Relaxed point defects in MgSc2O4 (Fd-3m)

Each is one defect in a periodic cell, named by the atoms that it adds and removes. Nearby atoms may have rearranged, and its site needn't be the most stable one. Unless it was free, the lattice is the bulk crystal's, which may come from another functional.

One interstitial H atom (HMg12O48Sc24, charge -1), loosely relaxed in r2SCAN:
85
Lattice="-8.7457 -4.3728 4.3728 -4.3728 4.3728 8.7457 -4.3728 8.7457 -4.3728" pbc="T T T"
Sc -4.388 6.566 -2.19
O -6.499 6.634 -2.107
O -10.871 4.299 -0.085
O -4.46 6.648 -0.08
O -6.507 8.67 -0.066
O -4.295 2.113 0.037
Sc -2.181 2.183 -0.017
Sc -8.758 4.372 -0.004
Sc -6.571 6.551 0.021
O -6.65 4.433 0.072
O -8.678 6.477 0.086
Mg -7.657 1.096 1.113
Mg -12.018 5.488 1.091
Mg -7.731 9.834 1.097
O -4.301 0.084 2.111
O -11.017 2.122 2.121
O -2.233 2.121 2.081
Sc -4.356 2.224 2.144
O -8.675 4.392 2.116
O -6.614 6.436 2.125
Sc -10.928 0.009 2.206
Sc -2.201 0.012 2.195
Sc -6.576 4.318 2.203
O -4.463 4.336 2.205
Sc -8.731 6.503 2.232
O -10.833 6.647 2.249
O -8.841 -0.069 2.251
O -6.455 2.229 2.277
O -13.199 4.308 2.255
O -8.642 8.52 2.407
Mg -5.466 -1.117 3.256
Mg -9.832 3.257 3.307
Mg -5.487 7.663 3.273
O -4.267 2.399 4.161
O -8.836 -2.137 4.286
O -10.877 -0.072 4.306
O -6.737 -0.043 4.344
O -6.461 4.271 4.307
Sc -4.364 4.419 4.321
Sc -10.959 6.584 4.344
O -8.837 6.576 4.35
O -10.833 8.682 4.286
Sc -8.743 0.003 4.389
Sc -13.137 4.381 4.368
O -11.025 4.45 4.437
O -13.062 6.495 4.438
Sc -8.732 8.697 4.424
O -8.636 2.105 4.455
Sc -6.413 2.105 4.452
O -6.616 8.82 4.481
O -8.679 10.847 4.451
Mg -12.036 1.116 5.446
Mg -12.023 9.84 5.442
H -5.266 1.098 5.479
Mg -7.639 5.42 5.481
O -8.631 0.077 6.486
Sc -6.417 0.078 6.486
O -13.064 4.456 6.477
O -4.305 4.45 6.464
O -11.033 6.501 6.473
O -8.674 8.825 6.527
Sc -8.752 2.176 6.555
O -6.744 2.226 6.598
O -10.889 2.278 6.626
O -8.853 4.313 6.636
Sc -10.939 4.388 6.55
O -15.253 6.628 6.63
Sc -13.137 6.561 6.555
O -6.487 6.63 6.621
O -13.2 8.675 6.626
Mg -9.833 -1.072 7.632
Mg -9.855 7.646 7.649
Mg -5.464 3.304 7.672
Sc -10.936 2.212 8.74
O -8.844 2.271 8.695
O -10.867 4.323 8.669
Sc -8.75 4.371 8.738
Sc -15.32 6.552 8.744
O -13.202 6.631 8.668
O -10.983 0.112 8.8
O -13.045 2.154 8.811
O -6.641 4.451 8.831
O -11.014 2.104 10.847
Sc -10.948 -0.005 10.907
Sc -13.121 2.198 10.929

One interstitial H atom (HMg26O104Sc52, charge +1), relaxed in r2SCAN:
183
Lattice="13.1185 4.3728 0 4.3728 0 13.1185 0 -13.1185 4.3728" pbc="T T T"
Mg 9.844 1.095 1.099
O 2.119 -2.258 2.121
O 10.859 -2.251 2.117
O 4.417 0.122 2.143
O 13.196 0.075 2.118
Sc 2.191 -4.371 2.19
Sc 8.751 -2.186 2.192
Sc 6.567 -0.023 2.189
Sc 13.119 2.179 2.192
O 4.301 -4.446 2.268
O 6.628 -2.11 2.267
O 8.667 -0.071 2.261
O 11.009 2.261 2.268
Mg 7.653 -5.462 3.282
Mg 3.305 -1.132 3.303
Mg 12.028 -1.09 3.284
O 6.638 -8.827 4.304
O 4.296 -6.492 4.306
O 13.017 -6.47 4.272
O 2.263 -4.455 4.308
O 11.007 -4.439 4.304
O 8.678 -2.107 4.303
O 6.633 -0.07 4.298
O 13.063 2.278 4.302
Sc 8.75 -8.745 4.374
O 10.869 -8.667 4.446
Sc 2.185 -6.557 4.362
Sc 10.909 -6.549 4.362
Sc 4.382 -4.379 4.381
Sc 13.115 -4.369 4.371
Sc 6.573 -2.189 4.385
Sc 8.752 0.007 4.375
O 2.145 0.129 4.411
Sc 10.947 2.196 4.383
O 4.463 -10.986 4.477
O 2.121 -8.693 4.479
O 8.812 -6.632 4.45
O 6.492 -4.3 4.455
O 4.46 -2.269 4.459
O 13.196 -2.264 4.452
O 10.866 0.081 4.451
O 8.834 2.119 4.454
Mg 0.943 -12.11 5.313
Mg 5.479 -7.644 5.46
Mg 9.838 -3.276 5.47
Mg 5.471 1.093 5.471
Mg 14.212 1.09 5.467
O 6.531 -10.997 6.493
O 8.825 -8.666 6.488
O 2.123 -6.652 6.498
O 10.866 -6.629 6.482
O 4.452 -4.3 6.492
O 13.221 -4.319 6.494
O 6.494 -2.259 6.493
O 8.824 0.075 6.487
O 10.867 2.115 6.491
O 2.226 -11.055 6.606
Sc 4.521 -10.876 6.577
O 4.291 -8.818 6.636
O 13.043 -8.82 6.623
Sc 2.192 -8.683 6.568
Sc 10.927 -8.746 6.56
Sc 8.751 -6.552 6.566
O 6.636 -6.487 6.64
Sc 6.568 -4.374 6.567
O 8.678 -4.443 6.64
Sc 4.387 -2.19 6.569
Sc 13.103 -2.184 6.56
O 2.267 -2.112 6.624
O 11.01 -2.116 6.637
O 4.297 -0.072 6.631
O 13.052 -0.083 6.633
Sc 2.188 -0.023 6.566
Sc 10.933 0.003 6.562
Sc 8.752 2.188 6.566
H 2.475 -11.957 6.905
Mg 7.687 -9.824 7.671
Mg 3.289 -5.456 7.661
Mg 12.028 -5.467 7.662
Mg 7.66 -1.091 7.657
O 4.297 -10.835 8.673
O 2.262 -8.812 8.667
O 11.021 -8.805 8.673
Sc 13.131 -8.724 8.733
O 8.678 -6.483 8.678
O 6.637 -4.443 8.679
O 4.303 -2.111 8.677
O 13.048 -2.114 8.67
O 11.009 -0.073 8.673
Sc 4.375 0 8.746
Sc 13.12 0.001 8.749
Sc 15.311 2.18 8.746
Sc 4.391 -8.715 8.762
O 6.489 -8.67 8.819
O 4.451 -6.625 8.824
O 13.22 -6.611 8.839
Sc 6.572 -6.548 8.755
Sc 8.75 -4.366 8.754
O 10.863 -4.297 8.825
O 8.824 -2.254 8.829
Sc 10.932 -2.183 8.754
O 6.487 0.075 8.818
O 15.234 0.072 8.82
O 13.198 2.114 8.815
Sc 2.202 -10.864 8.904
Mg 9.842 -7.651 9.844
Mg 5.472 -3.276 9.845
Mg 9.843 1.092 9.839
Mg 14.201 -3.267 9.852
O 13.202 -8.673 10.848
O 4.445 -8.668 10.86
Sc 6.567 -8.743 10.94
O 6.489 -6.631 10.863
O 15.235 -6.624 10.908
Sc 4.379 -6.548 10.944
Sc 10.934 -4.366 10.938
O 8.824 -4.291 10.868
O 10.865 -2.256 10.864
Sc 8.754 -2.178 10.943
Sc 6.562 -0.002 10.921
Sc 15.306 -0.001 10.935
O 4.446 0.08 10.863
O 13.194 0.076 10.859
O 15.234 2.113 10.852
Sc 13.127 2.191 10.924
O 6.637 -10.857 11.007
O 8.675 -8.818 11.008
Sc 13.088 -6.571 10.962
O 11.002 -6.485 11.014
O 13.049 -4.452 11.012
O 4.302 -4.441 11.01
O 6.641 -2.111 11.01
O 15.381 -2.112 11.009
O 8.674 -0.061 11.021
O 11.011 2.259 11.004
Mg 12.029 -9.835 12.027
Mg 7.656 -5.463 12.029
Mg 12.027 -1.089 12.031
Mg 16.392 3.272 12.016
Mg 3.294 -9.818 12.058
O 8.677 -10.857 13.049
O 6.634 -8.818 13.047
O 15.378 -8.821 13.037
O 4.302 -6.481 13.05
O 6.623 -0.074 13.038
O 15.382 -0.067 13.047
O 13.056 2.259 13.042
Sc 6.569 -10.931 13.122
Sc 8.75 -8.745 13.122
Sc 10.924 -6.55 13.133
O 13.039 -6.485 13.056
Sc 4.374 -4.368 13.122
O 11.006 -4.442 13.051
Sc 13.119 -4.367 13.125
Sc 6.565 -2.193 13.119
Sc 15.305 -2.178 13.123
O 8.674 -2.095 13.061
Sc 8.734 0.02 13.13
Sc 10.958 2.174 13.093
O 4.453 -11.004 13.189
O 10.863 -8.667 13.196
O 8.817 -6.632 13.199
O 6.489 -4.298 13.198
O 15.233 -4.29 13.2
O 4.45 -2.251 13.196
O 13.193 -2.256 13.197
O 10.85 0.072 13.203
Mg 14.212 -7.652 14.212
Mg 5.47 -7.648 14.212
Mg 9.838 -3.28 14.215
O 6.485 -11.004 15.237
O 8.823 -8.673 15.236
O 10.858 -6.631 15.241
O 13.193 -4.294 15.237
Sc 4.366 -10.921 15.286
Sc 10.937 -8.742 15.307
Sc 8.748 -6.56 15.309
Sc 15.304 -4.363 15.308
O 4.303 -8.81 15.381
O 13.05 -8.818 15.382
O 6.634 -6.49 15.387
O 15.373 -6.476 15.37
Mg 7.661 -9.842 16.402

One interstitial H atom (HMg26O104Sc52, atomic moments summing to 0.7 μB), relaxed in r2SCAN:
183
Lattice="13.1185 4.3728 0 4.3728 0 13.1185 0 -13.1185 4.3728" pbc="T T T"
Sc 6.558 2.187 -0.001
Mg 9.841 1.094 1.092
O 2.117 -2.289 2.117
O 10.859 -2.26 2.111
O 4.476 0.068 2.117
O 13.189 0.072 2.109
Sc 2.186 -4.383 2.184
Sc 8.748 -2.187 2.187
H 2.184 -0.002 2.187
Sc 6.571 0 2.185
Sc 13.117 2.185 2.186
O 4.302 -4.45 2.263
O 6.637 -2.116 2.262
O 8.68 -0.075 2.261
O 11.004 2.257 2.263
Mg 7.651 -5.466 3.277
Mg 3.309 -1.122 3.309
Mg 12.023 -1.09 3.278
O 6.63 -8.819 4.297
O 4.3 -6.49 4.3
O 13.033 -6.473 4.289
O 2.263 -4.448 4.3
O 11.002 -4.444 4.297
O 8.677 -2.113 4.3
O 6.636 -0.076 4.301
O 13.047 2.262 4.298
O 4.443 -11.008 4.448
O 2.11 -8.67 4.446
Sc 8.742 -8.745 4.373
O 10.855 -8.671 4.445
Sc 2.186 -6.559 4.373
O 8.814 -6.632 4.446
Sc 10.924 -6.557 4.37
Sc 4.377 -4.381 4.375
Sc 13.115 -4.364 4.371
O 6.489 -4.302 4.45
O 13.191 -2.255 4.445
Sc 6.568 -2.189 4.375
Sc 8.748 0 4.374
O 10.86 0.074 4.45
O 8.819 2.113 4.446
Sc 10.933 2.186 4.375
O 4.458 -2.272 4.457
O 2.117 0.069 4.476
Mg 1.064 -11.996 5.437
Mg 5.467 -7.654 5.468
Mg 9.84 -3.28 5.469
Mg 5.467 1.091 5.467
Mg 14.213 1.092 5.467
O 6.487 -11.004 6.483
O 8.811 -8.671 6.486
O 2.112 -6.625 6.485
O 10.855 -6.631 6.483
O 4.449 -4.301 6.489
O 13.189 -4.295 6.483
O 6.489 -2.261 6.488
O 8.82 0.075 6.485
O 10.858 2.114 6.487
Sc 4.373 -10.932 6.559
O 2.255 -10.829 6.629
O 4.302 -8.818 6.637
O 13.015 -8.815 6.628
Sc 2.187 -8.735 6.562
Sc 10.921 -8.747 6.56
Sc 8.744 -6.558 6.56
O 6.632 -6.485 6.635
Sc 6.561 -4.373 6.563
O 8.673 -4.446 6.635
Sc 4.375 -2.189 6.567
Sc 13.117 -2.183 6.559
O 2.262 -2.115 6.636
O 11.006 -2.111 6.634
O 4.3 -0.076 6.636
O 13.044 -0.072 6.634
Sc 10.932 0.002 6.562
Sc 8.746 2.188 6.558
Mg 7.65 -9.839 7.653
Mg 3.28 -5.464 7.655
Mg 12.024 -5.465 7.65
Mg 7.655 -1.094 7.651
Sc 2.186 -10.932 8.747
O 4.298 -10.861 8.671
O 2.262 -8.817 8.676
O 11.003 -8.82 8.674
Sc 4.374 -8.746 8.748
Sc 13.117 -8.745 8.745
Sc 6.558 -6.559 8.747
O 8.672 -6.486 8.673
O 6.633 -4.447 8.674
Sc 8.746 -4.373 8.747
Sc 10.933 -2.187 8.746
O 4.3 -2.113 8.677
O 13.046 -2.112 8.672
O 11.006 -0.073 8.673
Sc 4.372 0.001 8.746
Sc 13.119 0 8.746
Sc 15.305 2.186 8.748
O 6.486 -8.672 8.82
O 4.446 -6.633 8.821
O 13.193 -6.633 8.816
O 10.859 -4.299 8.819
O 8.821 -2.26 8.82
O 6.486 0.074 8.813
O 15.231 0.074 8.821
O 13.191 2.113 8.82
Mg 9.838 -7.653 9.839
Mg 5.467 -3.281 9.842
Mg 14.212 -3.279 9.84
Mg 9.84 1.093 9.839
O 4.447 -8.672 10.86
Sc 6.56 -8.745 10.931
O 13.188 -8.67 10.859
Sc 15.302 -8.744 10.942
Sc 4.373 -6.56 10.933
O 6.485 -6.633 10.858
Sc 13.116 -6.558 10.93
O 15.228 -6.63 10.86
Sc 10.932 -4.374 10.931
O 8.82 -4.3 10.859
O 10.86 -2.262 10.858
Sc 8.748 -2.188 10.933
Sc 6.563 -0.001 10.922
Sc 15.304 -0.002 10.932
O 4.446 0.077 10.857
O 13.192 0.073 10.858
O 15.23 2.112 10.859
Sc 13.117 2.186 10.933
O 6.634 -10.858 11.004
O 8.672 -8.819 11.005
O 11.004 -6.485 11.005
O 4.298 -4.447 11.005
O 13.044 -4.446 11.005
O 6.636 -2.116 11.004
O 15.378 -2.114 11.007
O 8.677 -0.076 11.004
O 11.005 2.26 11.005
Mg 3.277 -9.837 12.023
Mg 12.025 -9.838 12.026
Mg 7.652 -5.466 12.024
Mg 12.026 -1.093 12.024
Mg 16.397 3.281 12.023
O 8.673 -10.858 13.044
O 6.633 -8.819 13.042
O 4.299 -6.486 13.045
O 13.043 -6.486 13.044
O 11.005 -4.447 13.043
O 8.672 -2.112 13.047
O 6.629 -0.068 13.016
O 15.378 -0.073 13.043
O 13.044 2.26 13.045
Sc 6.56 -10.931 13.116
O 15.378 -8.819 13.051
Sc 8.746 -8.746 13.117
Sc 10.931 -6.559 13.117
Sc 4.372 -4.372 13.116
Sc 13.117 -4.373 13.117
Sc 6.56 -2.186 13.118
Sc 15.305 -2.186 13.118
Sc 8.748 -0.001 13.118
O 4.445 -11.004 13.188
O 10.858 -8.672 13.192
O 8.818 -6.633 13.191
O 6.484 -4.301 13.189
O 15.23 -4.299 13.191
O 4.448 -2.258 13.192
O 13.192 -2.26 13.192
O 10.862 0.075 13.189
Mg 5.465 -7.654 14.209
Mg 14.208 -7.652 14.214
Mg 9.84 -3.281 14.213
O 6.485 -11.002 15.227
O 8.819 -8.673 15.229
O 10.857 -6.633 15.229
O 13.191 -4.299 15.229
Sc 4.371 -10.929 15.298
Sc 10.931 -8.746 15.303
Sc 8.745 -6.561 15.304
Sc 15.303 -4.371 15.302
O 4.297 -8.816 15.376
O 13.043 -8.82 15.38
O 6.632 -6.493 15.378
O 15.376 -6.484 15.376
Mg 7.651 -9.837 16.398
